Relaxed structures from a DFT study of interstitial H in amorphous In-Ga-Zn oxide (In:Ga:Zn = 4:1:1)

They can include metastable forms and reference structures, such as a clean host or a free molecule. Learned potentials proposed many of the starting structures, and made any amorphous part.

A periodic cell (Ga12HIn48O102Zn12, charge -1), relaxed in r2SCAN:
175
Lattice="13.1745 0 0 0 13.1745 0 0 0 13.1745" pbc="T T T"
In 7.842 0.029 0.197
In 10.267 3.847 0.311
Zn 3.628 8.645 0.311
In 5.572 10.961 0.294
O 1.16 12.698 0.438
Ga 2.89 0.074 0.494
Ga 10.935 7.214 0.512
O 8.035 6.671 0.61
O 12.765 7.295 0.636
O 1.194 3.42 0.662
O 5.98 1.153 0.799
Ga 10.705 10.704 0.826
O 5.069 6.843 1.011
Ga 6.638 7.828 0.969
In 0.508 5.461 1.143
O 2.036 9.698 1.134
H 6.246 2.004 1.211
O 12.591 10.367 1.154
O 3.377 1.642 1.338
Zn 12.845 2.485 1.332
O 11.178 12.481 1.337
O 3.998 12.095 1.439
O 8.732 1.53 1.492
O 3.493 4.709 1.553
O 12.007 4.298 1.787
O 6.983 11.999 1.752
Ga 2.597 3.144 1.934
O 4.646 9.585 1.869
O 9.305 4.418 2.097
In 0.447 8.655 2.105
In 13.156 12.329 2.116
In 7.537 3.302 2.172
Zn 5.418 0.004 2.313
O 10.389 7.264 2.271
O 1.438 6.754 2.441
O 9.781 10.215 2.382
In 10.388 0.829 2.484
Ga 3.118 10.654 2.478
O 12.624 1.151 2.697
In 5.087 5.375 2.693
O 7.166 8.153 2.708
In 8.528 6.479 2.784
Zn 8.339 11.382 3.037
O 1.752 11.921 3.174
Ga 10.454 8.801 3.335
O 1.536 3.098 3.443
O 6.966 5.298 3.537
In 10.859 4.293 3.594
O 4.469 7.231 3.696
O 12.256 8.904 3.682
In 5.625 9.175 3.693
Ga 2.566 7.196 3.767
O 2.096 8.983 3.793
O 4.376 3.595 3.904
O 9.531 12.765 4.048
O 4.941 0.552 4.067
O 10.419 2.269 4.053
O 7.277 2.592 4.241
O 4.07 10.957 4.244
O 7.009 10.751 4.363
In 13.062 2.045 4.569
Ga 5.469 2.285 4.617
O 9.537 5.551 4.637
O 9.34 8.364 4.711
In 2.773 12.871 4.753
O 12.493 4.033 4.899
In 2.577 3.919 5.015
O 2.696 5.968 5.11
In 8.859 1.436 5.242
Zn 2.522 9.956 5.358
O 12.547 0.245 5.549
In 7.758 4.68 5.459
Zn 12.564 8.623 5.523
In 5.801 12.116 5.481
In 10.86 12.146 5.639
O 1.769 1.362 5.684
In 4.756 6.657 5.708
O 6.105 8.4 5.711
In 8.005 9.525 5.851
O 7.234 0.354 6.216
Zn 9.78 6.991 6.155
O 1.672 11.591 6.218
O 5.895 5.097 6.277
Zn 12.237 5.209 6.344
O 11.773 10.353 6.273
O 5.199 2.378 6.44
O 11.724 7.133 6.478
O 4.144 12.983 6.468
O 9.249 11.062 6.561
O 8.455 3.052 6.657
O 1.019 8.668 6.787
O 9.904 0.469 6.869
O 3.739 9.825 6.905
O 2.697 3.703 7.029
Ga 0.513 0.506 7.088
O 6.598 10.85 7.243
O 8.509 5.826 7.276
In 3.437 1.806 7.415
O 3.725 7.196 7.385
O 0.622 5.509 7.548
O 9.069 8.516 7.473
In 0.266 10.565 7.541
In 6.824 2.082 7.648
In 5.539 9.069 7.721
O 12.753 1.985 7.845
In 3.201 11.728 7.792
In 8.146 12.38 7.806
O 11.341 4.671 8.026
Ga 2.638 8.6 8.008
Zn 6.287 5.424 8.119
In 2.679 5.472 8.227
In 10.325 10.055 8.172
O 12.682 12.427 8.232
O 2.027 0.419 8.279
In 9.359 4.222 8.344
In 12.96 7.321 8.275
In 11.004 0.977 8.523
O 6.472 7.367 8.596
In 13.124 3.828 8.77
O 12.193 9.317 8.833
O 1.983 10.243 8.825
O 7.134 0.583 9.101
O 6.969 3.702 9.057
In 8.544 7.4 9.144
O 4.556 5.371 9.248
O 1.802 7.353 9.19
O 9.769 11.928 9.162
O 9.665 2.402 9.323
O 4.165 1.845 9.431
O 4.376 8.952 9.513
O 4.126 12.127 9.646
O 1.769 4.236 9.715
O 9.315 5.641 10.053
O 9.733 9.088 10.163
Zn 13.017 12.211 10.157
In 5.115 3.654 10.311
In 2.486 0.606 10.364
O 12.425 6.969 10.386
In 5.279 7.213 10.418
O 11.684 0.563 10.504
In 5.578 0.189 10.554
In 3.204 10.428 10.555
In 8.173 2.275 10.761
O 12.279 3.79 10.788
Zn 11.188 5.483 10.766
O 7.511 7.632 11.046
In 11.806 9.007 10.963
O 1.571 11.913 10.966
In 1.404 7.217 11.227
In 10.182 12.291 11.198
O 0.953 1.757 11.283
Ga 12.272 2.038 11.434
O 6.15 2.101 11.368
O 11.963 11.109 11.439
O 0.747 9.119 11.54
O 5.87 5.432 11.588
In 1.638 3.681 11.69
O 8.967 0.662 11.77
In 8.015 5.699 11.924
O 3.576 7.396 11.86
O 3.73 0.485 12.048
O 3.751 3.617 12.004
In 8.588 9.248 11.999
O 6.474 12.2 12.031
O 8.594 3.719 12.231
O 3.905 10.257 12.405
O 1.633 5.634 12.498
O 10.515 5.776 12.628
In 0.836 10.803 12.716
Zn 4.637 2.084 12.849
In 4.043 5.56 12.845
O 9.296 11.186 12.782
O 10.549 8.841 12.859
O 11.522 2.207 13.098
O 6.833 9.323 13.112

A periodic cell (Ga12HIn48O102Zn12, charge -1), relaxed in HSE06:
175
Lattice="13.1745 0 0 0 13.1745 0 0 0 13.1745" pbc="T T T"
In 7.827 0.026 0.196
In 10.272 3.883 0.311
Zn 3.608 8.666 0.305
In 5.586 10.945 0.288
O 1.172 12.683 0.427
Ga 2.897 0.069 0.477
Ga 10.929 7.23 0.521
O 8.063 6.662 0.584
O 1.186 3.449 0.67
O 12.748 7.315 0.689
O 5.968 1.151 0.79
Ga 10.713 10.724 0.836
O 5.131 6.797 1.017
Ga 6.668 7.817 0.959
In 0.491 5.484 1.135
O 2.035 9.716 1.144
H 6.225 1.996 1.203
O 12.596 10.386 1.154
O 3.354 1.647 1.305
Zn 12.827 2.514 1.337
O 4.005 12.091 1.419
O 11.19 12.493 1.372
O 8.72 1.48 1.508
O 3.532 4.689 1.55
O 6.985 11.986 1.738
O 12.006 4.322 1.806
Ga 2.593 3.15 1.917
O 4.652 9.581 1.868
O 9.307 4.393 2.098
In 0.457 8.665 2.122
In 13.168 12.357 2.099
In 7.538 3.271 2.171
O 10.352 7.28 2.266
Zn 5.424 13.168 2.305
O 1.487 6.764 2.384
O 9.79 10.226 2.384
In 10.372 0.813 2.516
Ga 3.128 10.673 2.47
O 12.627 1.17 2.703
In 5.142 5.328 2.682
O 7.197 8.149 2.692
In 8.53 6.442 2.763
Zn 8.335 11.378 3.045
O 1.747 11.944 3.165
Ga 10.441 8.803 3.335
O 1.59 3.085 3.463
In 10.85 4.263 3.604
O 6.98 5.344 3.592
Ga 2.595 7.179 3.731
O 4.494 7.206 3.687
O 12.246 8.88 3.676
In 5.649 9.142 3.673
O 2.083 8.948 3.808
O 4.422 3.588 3.923
O 10.368 2.262 4.044
O 4.985 0.537 4.071
O 9.539 12.758 4.081
O 4.039 10.957 4.228
O 7.296 2.593 4.261
O 6.991 10.743 4.367
In 13.124 2.038 4.565
Ga 5.499 2.266 4.63
O 9.551 5.542 4.632
O 9.355 8.403 4.741
In 2.763 12.835 4.769
O 12.478 3.99 4.897
In 2.643 3.928 5.006
O 2.709 5.963 5.081
In 8.857 1.439 5.266
Zn 2.538 9.939 5.353
In 7.766 4.692 5.471
Zn 12.543 8.636 5.529
In 5.812 12.123 5.485
O 12.534 0.276 5.571
O 1.774 1.329 5.691
In 4.757 6.663 5.701
O 6.094 8.41 5.708
In 10.862 12.162 5.673
In 8.002 9.539 5.863
O 7.248 0.344 6.226
Zn 9.783 7 6.151
O 1.673 11.564 6.221
O 5.898 5.115 6.276
Zn 12.247 5.199 6.335
O 11.78 10.375 6.277
O 5.207 2.341 6.453
O 11.73 7.127 6.486
O 4.141 12.954 6.456
O 9.251 11.067 6.579
O 8.443 3.06 6.67
O 1.003 8.668 6.82
O 9.906 0.476 6.902
O 3.738 9.815 6.919
O 2.712 3.698 7.013
Ga 0.506 0.51 7.104
O 6.601 10.837 7.24
O 8.52 5.831 7.27
In 3.437 1.802 7.415
O 3.699 7.179 7.368
O 9.049 8.528 7.491
In 0.265 10.563 7.55
O 0.613 5.511 7.563
In 6.833 2.082 7.66
In 5.537 9.068 7.718
In 3.193 11.721 7.787
In 8.142 12.374 7.817
O 12.77 1.981 7.892
O 11.332 4.613 7.988
Ga 2.638 8.595 8.015
Zn 6.256 5.421 8.12
In 2.666 5.462 8.225
In 10.311 10.052 8.184
O 12.695 12.422 8.234
O 2.038 0.415 8.275
In 9.355 4.238 8.342
In 12.968 7.335 8.267
In 10.998 1.042 8.528
O 6.459 7.368 8.599
In 13.113 3.841 8.776
O 12.177 9.329 8.83
O 1.993 10.242 8.834
O 7.104 0.564 9.084
O 6.931 3.705 9.05
In 8.527 7.407 9.146
O 1.804 7.349 9.198
O 9.726 11.887 9.183
O 9.611 2.413 9.315
O 4.53 5.373 9.256
O 4.133 1.856 9.433
O 4.377 8.946 9.513
O 4.137 12.131 9.628
O 1.755 4.231 9.711
O 9.306 5.657 10.043
O 9.731 9.073 10.171
Zn 13.006 12.22 10.158
In 5.098 3.651 10.297
In 2.475 0.616 10.357
O 12.418 6.986 10.358
In 5.26 7.208 10.409
O 11.66 0.584 10.497
In 3.229 10.454 10.543
In 5.577 0.186 10.552
In 8.171 2.285 10.789
O 12.246 3.788 10.755
Zn 11.185 5.504 10.767
O 7.505 7.636 11.042
In 11.796 9.013 10.954
O 1.573 11.916 10.963
In 1.399 7.224 11.22
In 10.17 12.294 11.188
O 0.952 1.78 11.283
O 6.144 2.103 11.343
Ga 12.269 2.055 11.428
O 11.954 11.117 11.427
O 5.865 5.441 11.566
O 0.713 9.103 11.57
In 1.649 3.695 11.689
O 8.939 0.649 11.763
In 7.99 5.702 11.905
O 3.571 7.378 11.887
O 3.722 0.487 12.026
O 3.753 3.639 11.998
In 8.605 9.241 11.999
O 6.456 12.207 12.037
O 8.616 3.746 12.213
O 3.929 10.25 12.383
O 1.579 5.639 12.476
O 10.563 5.782 12.637
In 0.819 10.802 12.708
Zn 4.628 2.084 12.836
O 10.552 8.839 12.848
O 9.32 11.184 12.774
In 4.073 5.56 12.859
O 11.521 2.253 13.086
O 6.858 9.319 13.112

A periodic cell (Ga12HIn48O102Zn12, charge -1), relaxed in r2SCAN:
175
Lattice="13.1745 0 0 0 13.1745 0 0 0 13.1745" pbc="T T T"
In 7.834 0.063 0.111
In 5.545 11.002 0.227
In 10.2 3.797 0.319
Zn 3.638 8.64 0.423
O 1.259 12.701 0.378
Ga 2.933 0.214 0.45
Ga 10.844 7.21 0.541
O 1.163 3.453 0.705
O 7.751 6.556 0.658
O 12.66 7.285 0.808
Ga 10.758 10.682 0.756
Ga 6.506 7.895 0.942
O 6.253 1.423 0.96
O 4.819 7.104 0.99
In 0.396 5.466 1.133
O 12.688 10.377 1.069
O 8.98 1.525 1.301
O 3.428 1.755 1.338
Zn 12.789 2.488 1.302
O 11.221 12.46 1.271
O 2.108 9.661 1.371
O 4.074 12.257 1.373
O 3.395 4.82 1.709
O 7.034 12.039 1.671
O 11.886 4.283 1.765
O 4.759 9.784 1.82
In 7.505 2.879 1.906
Ga 2.506 3.126 2.005
H 2.818 5.601 2.019
In 0.024 12.331 2.01
O 9.08 4.329 2.069
Zn 5.552 0.129 2.236
O 10.146 7.203 2.228
In 0.402 8.672 2.171
O 1.671 6.647 2.315
O 9.745 10.219 2.275
Ga 3.233 10.865 2.396
In 10.45 0.748 2.489
In 5.438 4.622 2.51
O 7.135 8.257 2.635
O 12.646 1.143 2.661
In 8.273 6.415 2.771
Zn 8.332 11.372 2.972
O 1.778 12.015 3.104
Ga 10.28 8.76 3.25
O 1.463 3.149 3.496
In 10.689 4.285 3.549
O 12.056 8.883 3.57
In 5.641 9.268 3.69
O 4.333 3.273 3.827
O 6.548 5.736 3.912
Ga 2.44 7.172 3.902
O 10.428 2.234 4.011
O 4.122 7.902 4.027
O 9.547 12.742 4.029
O 4.997 0.385 4.051
O 7.256 2.458 4.054
O 1.426 8.689 4.185
O 3.938 10.924 4.195
O 7.012 10.809 4.351
In 12.986 2.089 4.548
O 9.384 5.57 4.541
Ga 5.516 2.087 4.614
O 9.266 8.38 4.699
O 12.346 4.059 4.836
In 2.75 12.843 4.771
O 2.961 5.751 4.908
In 2.671 3.74 5.079
In 8.864 1.45 5.206
Zn 2.572 9.858 5.234
Zn 12.716 8.635 5.353
O 12.576 0.288 5.545
In 7.685 4.808 5.534
In 4.924 6.627 5.483
In 5.844 12.123 5.533
In 10.899 12.148 5.629
O 1.818 1.394 5.673
O 6.244 8.394 5.728
In 8.029 9.569 5.87
Zn 9.829 7.059 6.103
O 7.256 0.403 6.21
O 11.829 10.36 6.214
O 1.69 11.55 6.187
Zn 12.273 5.247 6.282
O 5.208 2.337 6.406
O 5.824 5.035 6.41
O 11.777 7.165 6.368
O 4.156 12.968 6.47
O 8.43 3.101 6.569
O 9.281 11.095 6.564
O 9.937 0.508 6.826
O 3.762 9.815 6.845
O 0.994 8.632 6.861
Ga 0.536 0.541 7.09
O 2.711 3.658 7.107
O 8.604 5.872 7.238
O 6.611 10.872 7.237
O 3.798 7.191 7.26
In 3.48 1.765 7.449
O 0.685 5.522 7.467
O 9.127 8.54 7.475
In 0.286 10.56 7.522
In 6.843 2.145 7.631
In 5.55 8.999 7.658
O 12.788 2.022 7.846
In 3.207 11.688 7.766
In 8.169 12.417 7.798
Ga 2.631 8.559 7.869
O 11.405 4.737 7.996
Zn 6.222 5.443 8.199
In 2.749 5.503 8.185
In 12.966 7.326 8.221
In 10.362 10.082 8.173
O 12.711 12.438 8.215
O 2.046 0.407 8.276
In 9.431 4.257 8.286
In 11.037 0.979 8.499
O 6.531 7.341 8.616
In 0.011 3.883 8.748
O 12.217 9.335 8.831
O 2.049 10.192 8.807
O 7.134 0.632 9.071
O 6.976 3.714 9.082
O 1.859 7.351 9.129
In 8.603 7.402 9.129
O 9.798 11.98 9.125
O 9.67 2.423 9.241
O 4.544 5.4 9.319
O 4.179 1.879 9.459
O 4.602 9.046 9.554
O 4.126 12.166 9.63
O 1.777 4.381 9.77
O 9.341 5.616 10.031
O 9.76 9.112 10.152
Zn 13.029 12.18 10.163
In 2.492 0.586 10.375
In 5.114 3.687 10.37
O 12.451 6.973 10.354
In 5.355 7.267 10.441
In 5.562 0.268 10.512
O 11.726 0.593 10.479
In 3.303 10.404 10.498
In 8.18 2.32 10.686
O 12.279 3.82 10.733
Zn 11.201 5.501 10.762
O 1.599 11.89 10.929
In 11.841 9.023 10.967
In 1.457 7.188 11.147
O 7.599 7.62 11.052
In 10.207 12.32 11.168
O 1.007 1.817 11.283
O 6.179 2.137 11.377
Ga 12.316 2.082 11.38
O 11.925 11.111 11.379
O 5.898 5.476 11.609
O 0.731 9.047 11.645
O 8.93 0.665 11.659
In 1.722 3.719 11.722
O 3.577 7.427 11.743
In 8.047 5.708 11.938
O 3.789 0.631 12.038
In 8.588 9.3 11.962
O 6.416 12.242 11.986
O 3.82 3.687 12.148
O 8.524 3.694 12.257
O 1.625 5.674 12.547
O 3.622 10.335 12.483
O 10.427 5.779 12.631
In 1.152 10.729 12.748
O 9.303 11.208 12.738
In 4.086 5.675 12.835
O 10.54 8.843 12.862
Zn 4.864 2.149 12.977
O 11.541 2.243 13.026
O 6.753 9.328 12.977

A periodic cell (Ga12HIn48O102Zn12, charge -1), relaxed in HSE06:
175
Lattice="13.1745 0 0 0 13.1745 0 0 0 13.1745" pbc="T T T"
In 7.806 0.114 0.121
In 5.611 10.974 0.247
In 10.221 3.851 0.326
Ga 2.906 0.176 0.415
O 1.204 12.716 0.369
Zn 3.618 8.67 0.462
Ga 10.899 7.255 0.612
O 1.205 3.486 0.68
O 7.715 6.475 0.67
Ga 10.703 10.749 0.835
O 4.852 7.212 0.919
Ga 6.57 7.899 0.938
O 6.245 1.433 0.964
In 0.338 5.451 1.094
O 12.681 7.324 1.103
O 12.619 10.461 1.085
O 8.973 1.521 1.327
O 3.412 1.706 1.291
Zn 12.823 2.526 1.273
O 4.044 12.227 1.338
O 2.089 9.679 1.373
O 11.201 12.504 1.369
O 3.624 4.7 1.6
O 7.041 12.062 1.67
O 11.89 4.293 1.784
Ga 2.577 3.156 1.919
H 2.704 5.758 1.935
O 4.775 9.819 1.882
In 7.528 2.859 1.963
In 0.01 12.433 2.042
O 9.119 4.324 2.079
Zn 5.512 0.126 2.214
O 1.943 6.41 2.154
In 0.34 8.877 2.228
O 10.093 7.264 2.25
O 9.67 10.241 2.297
Ga 3.199 10.873 2.382
In 10.428 0.795 2.558
In 5.465 4.485 2.615
O 12.624 1.225 2.662
O 7.139 8.187 2.666
In 8.269 6.345 2.761
Zn 8.296 11.437 3.025
O 1.72 12.031 3.104
Ga 10.227 8.801 3.288
O 1.541 3.165 3.431
In 10.698 4.263 3.57
O 11.993 9.084 3.615
In 5.686 9.242 3.675
Ga 2.492 7.053 3.8
O 4.402 3.14 3.865
O 6.529 5.729 3.94
O 10.365 2.258 4.05
O 5.08 0.299 4.072
O 7.29 2.412 4.11
O 1.359 8.455 4.109
O 9.534 12.759 4.074
O 4.03 8.041 4.179
O 3.788 10.906 4.21
O 6.978 10.791 4.394
In 13.093 2.102 4.542
O 9.376 5.551 4.547
Ga 5.576 1.98 4.677
O 3.144 5.663 4.736
O 12.398 4.053 4.776
O 9.263 8.408 4.761
In 2.71 12.751 4.803
In 2.743 3.67 5.019
Zn 2.815 9.453 5.16
In 8.869 1.446 5.271
Zn 12.669 8.65 5.363
O 12.533 0.319 5.489
In 7.689 4.786 5.547
In 4.949 6.619 5.508
O 1.844 1.395 5.6
In 5.858 12.117 5.601
In 10.894 12.163 5.657
O 6.221 8.397 5.757
In 8.014 9.573 5.918
Zn 9.801 7.06 6.139
Zn 12.283 5.244 6.229
O 11.803 10.379 6.25
O 7.271 0.379 6.266
O 5.848 5.038 6.432
O 11.769 7.166 6.363
O 1.524 11.877 6.384
O 5.237 2.28 6.456
O 4.135 12.933 6.467
O 8.415 3.101 6.604
O 9.266 11.1 6.587
O 1.044 8.691 6.83
O 9.939 0.493 6.882
O 3.719 9.855 6.868
Ga 0.58 0.417 7.013
O 2.742 3.67 7.032
O 3.731 7.181 7.207
O 8.561 5.867 7.265
O 6.609 10.843 7.281
O 0.67 5.533 7.44
In 3.474 1.784 7.451
O 9.104 8.541 7.524
In 0.277 10.562 7.52
In 6.864 2.136 7.681
In 5.522 9.022 7.672
O 12.865 1.988 7.773
O 11.391 4.6 7.848
In 3.163 11.729 7.805
In 8.197 12.419 7.85
Ga 2.668 8.597 7.977
In 2.725 5.485 8.142
Zn 6.302 5.459 8.203
In 12.99 7.352 8.175
In 10.363 10.082 8.169
O 12.648 12.448 8.197
O 2.059 0.481 8.326
In 9.439 4.273 8.303
In 11.101 1.093 8.453
In 0.007 3.857 8.671
O 6.492 7.391 8.695
O 12.221 9.343 8.808
O 2.005 10.245 8.844
O 7.133 0.612 9.095
O 6.978 3.714 9.105
O 1.826 7.338 9.117
O 9.632 2.416 9.216
O 4.54 5.355 9.246
In 8.591 7.439 9.191
O 9.749 11.889 9.185
O 4.208 1.874 9.448
O 4.33 8.933 9.449
O 4.157 12.131 9.633
O 1.788 4.293 9.677
O 9.378 5.647 10.018
Zn 13.041 12.262 10.08
O 9.806 9.127 10.169
In 5.12 3.662 10.334
O 12.416 7.007 10.271
In 5.127 7.163 10.343
In 2.493 0.673 10.374
In 5.57 0.249 10.523
O 11.714 0.631 10.451
In 3.258 10.459 10.545
O 12.199 3.796 10.586
In 8.2 2.324 10.712
Zn 11.237 5.522 10.789
In 11.83 9.018 10.923
O 1.599 11.953 10.93
In 1.401 7.192 11.124
O 7.697 7.643 11.112
In 10.23 12.353 11.155
O 0.999 1.868 11.289
O 6.19 2.133 11.371
Ga 12.31 2.128 11.351
O 12.023 11.149 11.378
O 5.931 5.486 11.535
O 8.944 0.676 11.687
In 1.732 3.775 11.673
O 3.475 7.145 11.722
O 0.697 9.048 11.67
In 8.051 5.73 11.916
O 3.777 0.605 12.012
In 8.675 9.302 11.99
O 6.425 12.263 12.012
O 3.822 3.703 12.077
O 8.598 3.749 12.208
O 1.127 5.626 12.371
O 3.898 10.164 12.405
In 0.757 10.871 12.607
O 10.559 5.817 12.684
O 9.388 11.22 12.712
In 4.303 5.604 12.911
O 10.612 8.847 12.88
Zn 4.845 2.125 12.961
O 11.563 2.322 12.998
O 6.92 9.372 13.086
